Relaxed structures from a DFT study of COOH adsorbed on Mo(110) precovered with 2.3 (Cp) per nm²

They can include metastable forms and reference structures, such as a clean host or a free molecule. Learned potentials proposed many of the starting structures, and made any amorphous part.

A slab (C21H21Mo100O2), relaxed in rev-vdW-DF2 with the first 50 atoms held:
144
Lattice="13.6343 0 0 -4.5448 12.8545 0 0 0 22.5" pbc="T T F"
Mo 0 0 6
Mo 2.727 0 6
Mo 5.454 0 6
Mo 8.181 0 6
Mo 10.907 0 6
Mo -0.909 2.571 6
Mo 1.818 2.571 6
Mo 4.545 2.571 6
Mo 7.272 2.571 6
Mo 9.998 2.571 6
Mo -1.818 5.142 6
Mo 0.909 5.142 6
Mo 3.636 5.142 6
Mo 6.363 5.142 6
Mo 9.089 5.142 6
Mo -2.727 7.713 6
Mo 0 7.713 6
Mo 2.727 7.713 6
Mo 5.454 7.713 6
Mo 8.181 7.713 6
Mo -3.636 10.284 6
Mo -0.909 10.284 6
Mo 1.818 10.284 6
Mo 4.545 10.284 6
Mo 7.272 10.284 6
Mo 0.909 1.286 8.226
Mo 3.636 1.286 8.226
Mo 6.363 1.286 8.226
Mo 9.089 1.286 8.226
Mo 11.816 1.286 8.226
Mo 0 3.856 8.226
Mo 2.727 3.856 8.226
Mo 5.454 3.856 8.226
Mo 8.181 3.856 8.226
Mo 10.907 3.856 8.226
Mo -0.909 6.427 8.226
Mo 1.818 6.427 8.226
Mo 4.545 6.427 8.226
Mo 7.272 6.427 8.226
Mo 9.999 6.427 8.226
Mo -1.818 8.998 8.226
Mo 0.909 8.998 8.226
Mo 3.636 8.998 8.226
Mo 6.363 8.998 8.226
Mo 9.089 8.998 8.226
Mo -2.727 11.569 8.226
Mo 0 11.569 8.226
Mo 2.727 11.569 8.226
Mo 5.454 11.569 8.226
Mo 8.181 11.569 8.226
Mo 7.28 2.585 10.404
Mo 12.716 2.569 10.436
Mo -1.814 5.141 10.448
Mo 0.897 5.116 10.446
Mo 3.621 5.153 10.449
Mo 9.102 5.159 10.439
Mo -2.7 7.712 10.429
Mo 2.708 7.686 10.381
Mo -0.942 10.285 10.429
Mo 7.249 10.285 10.44
Mo 6.381 12.848 10.431
Mo 0.012 0.014 10.457
Mo 1.838 2.56 10.456
Mo 4.539 2.595 10.454
Mo 10.001 2.564 10.473
Mo 6.38 5.137 10.469
Mo 0.017 7.712 10.47
Mo 5.46 7.709 10.479
Mo 8.191 7.719 10.465
Mo 1.817 10.28 10.481
Mo 4.52 10.298 10.47
Mo 9.977 10.29 10.476
Mo 0.911 12.849 10.466
Mo 3.638 12.845 10.466
Mo -1.809 12.85 10.471
Mo 6.368 1.29 12.546
Mo 9.103 1.267 12.513
Mo 5.427 3.905 12.548
Mo -1.827 8.984 12.542
Mo 0.871 1.216 12.616
Mo 0.011 3.896 12.591
Mo 4.579 6.438 12.561
Mo 9.998 6.399 12.614
Mo 0.916 9.042 12.554
Mo 3.628 9.007 12.614
Mo 6.387 8.951 12.594
Mo 9.079 8.971 12.56
Mo -0.017 11.548 12.623
Mo 5.402 11.533 12.607
Mo 11.848 1.278 12.661
Mo 8.17 3.83 12.675
Mo 2.68 3.852 12.694
Mo 10.893 3.869 12.659
Mo -0.86 6.413 12.666
Mo 7.314 6.427 12.731
Mo 1.853 6.476 12.677
Mo 8.108 11.514 12.676
Mo -2.77 11.593 12.704
Mo 3.686 1.354 12.756
Mo 2.656 11.683 12.878
C 4.444 10.005 14.293
O 4.195 11.319 14.446
C 13.286 0.942 14.62
C 1.194 4.143 14.62
C -0.069 4.972 14.64
C 10.102 5.31 14.647
C 12.137 0.008 14.721
C 0.893 0.077 14.655
C 6.413 0.333 14.656
C 5.422 1.469 14.653
C 9.666 3.894 14.726
C 2.317 5.104 14.738
C 7.714 5.177 14.748
C 8.843 6.137 14.652
C 0.367 6.385 14.742
C 1.059 11.934 14.703
C 9.51 11.532 14.758
C -0.377 12.337 14.762
C 4.079 0.943 14.889
C 8.234 3.835 14.907
C 1.798 6.436 14.926
C 8.076 11.518 14.917
H 11.158 0.299 15.113
H 5.698 2.425 15.11
H 10.303 3.101 15.134
H 3.295 4.823 15.14
H -0.271 7.178 15.146
H -0.351 1.842 15.247
H 1.216 3.233 15.229
H 6.747 5.452 15.178
H 5.231 8.56 15.23
H -3.513 10.726 15.174
H 1.708 0.4 15.306
H 7.294 0.425 15.3
H -0.891 4.624 15.275
H 10.929 5.649 15.279
H 8.829 7.044 15.263
H 1.383 11.1 15.333
H -1.081 11.697 15.299
H 7.713 3.024 15.413
H 2.341 7.262 15.381
O 5.1 9.518 15.407
H 7.492 10.713 15.361
H 3.394 1.438 15.584

A slab (C21H21Mo100O2), relaxed in rev-vdW-DF2 with the first 50 atoms held:
144
Lattice="13.6343 0 0 -4.5448 12.8545 0 0 0 22.5" pbc="T T F"
Mo 0 0 6
Mo 2.727 0 6
Mo 5.454 0 6
Mo 8.181 0 6
Mo 10.907 0 6
Mo -0.909 2.571 6
Mo 1.818 2.571 6
Mo 4.545 2.571 6
Mo 7.272 2.571 6
Mo 9.998 2.571 6
Mo -1.818 5.142 6
Mo 0.909 5.142 6
Mo 3.636 5.142 6
Mo 6.363 5.142 6
Mo 9.089 5.142 6
Mo -2.727 7.713 6
Mo 0 7.713 6
Mo 2.727 7.713 6
Mo 5.454 7.713 6
Mo 8.181 7.713 6
Mo -3.636 10.284 6
Mo -0.909 10.284 6
Mo 1.818 10.284 6
Mo 4.545 10.284 6
Mo 7.272 10.284 6
Mo 0.909 1.286 8.226
Mo 3.636 1.286 8.226
Mo 6.363 1.286 8.226
Mo 9.089 1.286 8.226
Mo 11.816 1.286 8.226
Mo 0 3.856 8.226
Mo 2.727 3.856 8.226
Mo 5.454 3.856 8.226
Mo 8.181 3.856 8.226
Mo 10.907 3.856 8.226
Mo -0.909 6.427 8.226
Mo 1.818 6.427 8.226
Mo 4.545 6.427 8.226
Mo 7.272 6.427 8.226
Mo 9.999 6.427 8.226
Mo -1.818 8.998 8.226
Mo 0.909 8.998 8.226
Mo 3.636 8.998 8.226
Mo 6.363 8.998 8.226
Mo 9.089 8.998 8.226
Mo -2.727 11.569 8.226
Mo 0 11.569 8.226
Mo 2.727 11.569 8.226
Mo 5.454 11.569 8.226
Mo 8.181 11.569 8.226
Mo 4.548 2.582 10.432
Mo 10.023 2.583 10.438
Mo 6.366 5.119 10.43
Mo -1.825 5.168 10.423
Mo 0.015 7.708 10.422
Mo 2.695 7.689 10.398
Mo 5.445 7.704 10.445
Mo 8.164 7.702 10.436
Mo 9.992 10.277 10.407
Mo -1.828 12.84 10.445
Mo 5.454 0.004 10.479
Mo 10.899 0.019 10.455
Mo 13.615 0.005 10.468
Mo -0.889 2.574 10.473
Mo 1.839 2.553 10.46
Mo 7.287 2.556 10.471
Mo 0.881 5.128 10.461
Mo 3.624 5.149 10.459
Mo 9.088 5.14 10.452
Mo -2.726 7.716 10.478
Mo -0.884 10.276 10.46
Mo 1.83 10.285 10.478
Mo 4.559 10.274 10.474
Mo 7.282 10.29 10.47
Mo 3.647 12.832 10.466
Mo 6.373 1.295 12.547
Mo 0.044 3.834 12.548
Mo -1.81 9.018 12.527
Mo 8.196 3.846 12.646
Mo 2.736 3.889 12.557
Mo 5.476 3.861 12.558
Mo 10.905 3.862 12.596
Mo 7.285 6.445 12.61
Mo 4.531 6.456 12.558
Mo 3.673 8.962 12.616
Mo 5.468 11.523 12.627
Mo -2.682 11.598 12.583
Mo 2.736 11.633 12.646
Mo 8.125 11.617 12.553
Mo 0.923 1.24 12.715
Mo 3.661 1.333 12.703
Mo 9.097 1.321 12.673
Mo 11.815 1.323 12.705
Mo -0.894 6.437 12.692
Mo 1.826 6.426 12.668
Mo 9.963 6.454 12.653
Mo 6.402 8.948 12.713
Mo 0.913 8.974 12.702
Mo 9.114 9.044 12.683
Mo -0.009 11.583 12.689
C 4.2 9.999 14.365
O 4.103 11.337 14.36
C 8.338 6.71 14.639
C 7.135 7.616 14.643
C -0.784 8.209 14.641
C -1.57 11.826 14.633
C -2.819 12.674 14.64
C 11.097 2.712 14.662
C 9.922 3.633 14.677
C 9.521 7.6 14.722
C -0.429 12.768 14.749
C 2.183 1.226 14.759
C 10.55 1.336 14.75
C 8.72 2.774 14.751
C 0.614 6.359 14.78
C -0.788 6.751 14.849
C 1.447 7.571 14.785
C 7.653 9.004 14.755
C 3.615 1.255 14.944
C 9.118 1.4 14.92
C 0.573 8.743 14.852
H -1.661 8.812 14.924
C 9.089 8.966 14.919
H 7.754 3.127 15.129
H 11.119 0.492 15.152
H 1.554 2.019 15.176
H 11.988 2.984 15.235
H 0.966 5.415 15.198
H 10.464 7.258 15.151
H 2.443 7.577 15.222
H 7.067 9.813 15.198
H -3.667 12.34 15.247
H 0.541 12.474 15.164
H 9.977 4.545 15.277
H 8.299 5.82 15.274
H 6.286 7.304 15.26
H -1.566 10.925 15.254
H 8.515 0.608 15.358
H 4.163 2.06 15.43
H 9.669 9.735 15.428
H -1.507 6.212 15.468
H 0.795 9.603 15.487
H 4.556 8.596 15.58
O 4.506 9.571 15.629

A slab (C21H21Mo100O2), relaxed in rev-vdW-DF2 with the first 50 atoms held:
144
Lattice="13.6343 0 0 -4.5448 12.8545 0 0 0 22.5" pbc="T T F"
Mo 0 0 6
Mo 2.727 0 6
Mo 5.454 0 6
Mo 8.181 0 6
Mo 10.907 0 6
Mo -0.909 2.571 6
Mo 1.818 2.571 6
Mo 4.545 2.571 6
Mo 7.272 2.571 6
Mo 9.998 2.571 6
Mo -1.818 5.142 6
Mo 0.909 5.142 6
Mo 3.636 5.142 6
Mo 6.363 5.142 6
Mo 9.089 5.142 6
Mo -2.727 7.713 6
Mo 0 7.713 6
Mo 2.727 7.713 6
Mo 5.454 7.713 6
Mo 8.181 7.713 6
Mo -3.636 10.284 6
Mo -0.909 10.284 6
Mo 1.818 10.284 6
Mo 4.545 10.284 6
Mo 7.272 10.284 6
Mo 0.909 1.286 8.226
Mo 3.636 1.286 8.226
Mo 6.363 1.286 8.226
Mo 9.089 1.286 8.226
Mo 11.816 1.286 8.226
Mo 0 3.856 8.226
Mo 2.727 3.856 8.226
Mo 5.454 3.856 8.226
Mo 8.181 3.856 8.226
Mo 10.907 3.856 8.226
Mo -0.909 6.427 8.226
Mo 1.818 6.427 8.226
Mo 4.545 6.427 8.226
Mo 7.272 6.427 8.226
Mo 9.999 6.427 8.226
Mo -1.818 8.998 8.226
Mo 0.909 8.998 8.226
Mo 3.636 8.998 8.226
Mo 6.363 8.998 8.226
Mo 9.089 8.998 8.226
Mo -2.727 11.569 8.226
Mo 0 11.569 8.226
Mo 2.727 11.569 8.226
Mo 5.454 11.569 8.226
Mo 8.181 11.569 8.226
Mo -0.909 2.593 10.444
Mo 1.821 2.555 10.437
Mo 7.249 2.564 10.436
Mo 9.077 5.125 10.437
Mo 3.64 5.157 10.445
Mo 2.704 7.696 10.411
Mo 5.47 7.716 10.441
Mo 10.906 7.707 10.408
Mo -0.916 10.268 10.448
Mo 7.243 10.281 10.42
Mo 0.927 12.85 10.434
Mo 0.001 0.007 10.5
Mo 4.528 2.581 10.472
Mo 9.995 2.552 10.464
Mo 0.927 5.117 10.455
Mo 6.36 5.144 10.458
Mo 11.802 5.158 10.455
Mo 0.013 7.694 10.461
Mo 8.202 7.708 10.462
Mo 1.815 10.284 10.488
Mo 4.535 10.289 10.453
Mo 9.98 10.298 10.462
Mo 3.656 12.842 10.485
Mo 6.386 12.832 10.463
Mo -1.8 12.851 10.477
Mo 3.643 1.279 12.547
Mo -0.018 3.896 12.524
Mo -0.85 6.418 12.537
Mo 9.065 9.053 12.547
Mo 0.893 1.252 12.601
Mo 6.383 1.302 12.556
Mo 9.11 1.316 12.575
Mo 8.19 3.892 12.621
Mo 4.523 6.413 12.626
Mo -1.791 9.025 12.585
Mo 3.666 9.024 12.588
Mo 6.405 8.963 12.552
Mo 2.745 11.672 12.64
Mo 11.83 1.401 12.681
Mo 2.697 3.809 12.685
Mo 5.423 3.884 12.668
Mo 10.875 3.906 12.687
Mo 1.871 6.443 12.698
Mo 7.319 6.423 12.673
Mo 10.04 6.475 12.677
Mo 0.89 8.977 12.7
Mo -2.664 11.507 12.712
Mo 8.165 11.484 12.738
Mo 0.053 11.602 12.716
Mo 5.505 11.565 12.729
C 4.18 10.033 14.352
O 3.977 11.355 14.395
C 10.73 0.468 14.641
C 9.363 4.163 14.643
C 8.121 5.02 14.647
C 3.346 6.126 14.643
C -0.723 9.238 14.63
C 13.04 0.835 14.668
C 4.161 3.879 14.747
C 10.512 5.099 14.737
C 2.214 5.171 14.744
C 4.606 5.291 14.656
C 8.593 6.427 14.728
C -1.945 10.121 14.65
C 0.451 10.145 14.737
C 6.85 11.962 14.667
C -1.448 11.514 14.769
C 8.317 12.213 14.781
C 11.75 1.482 14.869
C 2.73 3.836 14.931
C 10.025 6.45 14.914
C -0.01 11.501 14.945
H 0.328 1.317 15.038
H 9.721 0.589 15.063
H 4.795 3.08 15.145
H 7.974 7.237 15.129
H 1.414 9.819 15.148
H 11.482 4.809 15.153
H 1.242 5.455 15.154
H -0.739 8.322 15.233
H -2.05 12.316 15.208
H 9.356 3.259 15.26
H 7.298 4.701 15.294
H 5.429 5.622 15.297
H 3.313 7.027 15.263
H -2.804 9.807 15.253
H 6.436 11.177 15.307
H 11.591 2.416 15.407
H 2.189 3.022 15.41
H 10.576 7.247 15.411
H 4.823 8.637 15.455
H 8.903 11.646 15.514
H 0.563 12.275 15.452
O 4.642 9.592 15.57

A slab (C21H21Mo100O2), relaxed in rev-vdW-DF2 with the first 50 atoms held:
144
Lattice="13.6343 0 0 -4.5448 12.8545 0 0 0 22.5" pbc="T T F"
Mo 0 0 6
Mo 2.727 0 6
Mo 5.454 0 6
Mo 8.181 0 6
Mo 10.907 0 6
Mo -0.909 2.571 6
Mo 1.818 2.571 6
Mo 4.545 2.571 6
Mo 7.272 2.571 6
Mo 9.998 2.571 6
Mo -1.818 5.142 6
Mo 0.909 5.142 6
Mo 3.636 5.142 6
Mo 6.363 5.142 6
Mo 9.089 5.142 6
Mo -2.727 7.713 6
Mo 0 7.713 6
Mo 2.727 7.713 6
Mo 5.454 7.713 6
Mo 8.181 7.713 6
Mo -3.636 10.284 6
Mo -0.909 10.284 6
Mo 1.818 10.284 6
Mo 4.545 10.284 6
Mo 7.272 10.284 6
Mo 0.909 1.286 8.226
Mo 3.636 1.286 8.226
Mo 6.363 1.286 8.226
Mo 9.089 1.286 8.226
Mo 11.816 1.286 8.226
Mo 0 3.856 8.226
Mo 2.727 3.856 8.226
Mo 5.454 3.856 8.226
Mo 8.181 3.856 8.226
Mo 10.907 3.856 8.226
Mo -0.909 6.427 8.226
Mo 1.818 6.427 8.226
Mo 4.545 6.427 8.226
Mo 7.272 6.427 8.226
Mo 9.999 6.427 8.226
Mo -1.818 8.998 8.226
Mo 0.909 8.998 8.226
Mo 3.636 8.998 8.226
Mo 6.363 8.998 8.226
Mo 9.089 8.998 8.226
Mo -2.727 11.569 8.226
Mo 0 11.569 8.226
Mo 2.727 11.569 8.226
Mo 5.454 11.569 8.226
Mo 8.181 11.569 8.226
Mo 5.44 0.034 10.424
Mo 10.92 0.011 10.443
Mo 7.283 2.546 10.426
Mo -0.912 2.579 10.432
Mo 10.003 2.57 10.448
Mo 0.93 5.127 10.437
Mo 9.083 5.124 10.438
Mo 3.619 5.16 10.442
Mo 10.903 7.698 10.405
Mo 4.545 10.273 10.434
Mo 2.724 0 10.461
Mo 1.808 2.553 10.453
Mo 4.534 2.588 10.473
Mo -1.801 5.145 10.476
Mo 6.366 5.127 10.454
Mo 0.026 7.715 10.476
Mo 2.709 7.738 10.479
Mo 5.46 7.709 10.47
Mo 8.195 7.697 10.468
Mo -0.917 10.291 10.455
Mo 1.816 10.287 10.48
Mo 7.252 10.289 10.451
Mo 9.972 10.283 10.454
Mo -4.536 12.837 10.454
Mo 3.645 12.837 10.467
Mo 6.373 1.307 12.541
Mo -0.845 6.438 12.519
Mo 4.625 6.399 12.547
Mo -1.833 9.002 12.549
Mo 2.691 11.576 12.529
Mo 0.949 1.335 12.608
Mo 11.774 1.259 12.593
Mo 5.487 3.871 12.561
Mo 8.213 3.865 12.611
Mo 3.625 8.982 12.639
Mo 6.381 8.952 12.558
Mo 9.039 9.014 12.552
Mo -0.015 11.627 12.611
Mo 3.598 1.324 12.704
Mo 9.122 1.25 12.665
Mo 0.016 3.816 12.664
Mo 2.758 3.913 12.674
Mo 10.908 3.877 12.655
Mo 7.302 6.382 12.732
Mo 10.029 6.447 12.673
Mo 1.851 6.471 12.661
Mo 5.423 11.514 12.676
Mo 8.16 11.609 12.692
Mo -2.784 11.514 12.757
Mo 0.769 9.15 12.901
C 1.998 8.153 14.302
C 11.925 0.049 14.623
C 10.722 0.963 14.636
C 0.789 2.563 14.621
C 9.284 4.135 14.639
C 8.081 5.044 14.649
C -2.324 9.821 14.644
C 9.536 0.077 14.73
C 2.009 1.676 14.659
C 1.293 3.953 14.717
C 10.471 5.022 14.716
C 8.607 6.429 14.745
O 1.793 6.94 14.746
C -0.902 9.307 14.66
C -0.027 10.516 14.694
C 6.852 11.524 14.743
C -0.935 11.716 14.719
C 3.177 2.577 14.767
C 2.721 3.937 14.915
C 10.047 6.391 14.904
O 3.143 8.793 14.911
C -2.325 11.266 14.885
C 5.421 11.565 14.919
H 8.572 0.411 15.13
H 11.433 4.688 15.123
H 0.698 4.788 15.096
H -3.114 9.222 15.111
H 7.443 10.698 15.147
H 12.791 0.334 15.229
H -0.069 2.271 15.236
H 4.137 2.265 15.189
H 8.022 7.247 15.177
H 1.966 0.794 15.3
H 10.772 1.85 15.277
H 9.244 3.244 15.274
H 7.224 4.753 15.263
H 3.677 8.078 15.334
H -0.683 8.464 15.325
H -0.589 12.601 15.26
H 3.289 4.755 15.353
H 10.636 7.15 15.416
H 0.836 10.542 15.367
H 4.82 10.78 15.374
H -3.013 11.717 15.606
